Relaxed crystal structures

Ti3Sb (Pm-3n), relaxed in LDA:
{"group": "Pm-3n", "cell": {"a": 5.097}, "sites": [["Ti", "6c", 0.25, 0, 0.5], ["Sb", "2a", 0, 0, 0]]}

Ti3Si (Pm-3n), relaxed in LDA:
{"group": "Pm-3n", "cell": {"a": 4.886}, "sites": [["Ti", "6c", 0.25, 0, 0.5], ["Si", "2a", 0, 0, 0]]}

TiH3 (Pm-3n), relaxed in LDA:
{"group": "Pm-3n", "cell": {"a": 3.512}, "sites": [["H", "6c", 0.25, 0, 0.5], ["Ti", "2a", 0, 0, 0]]}
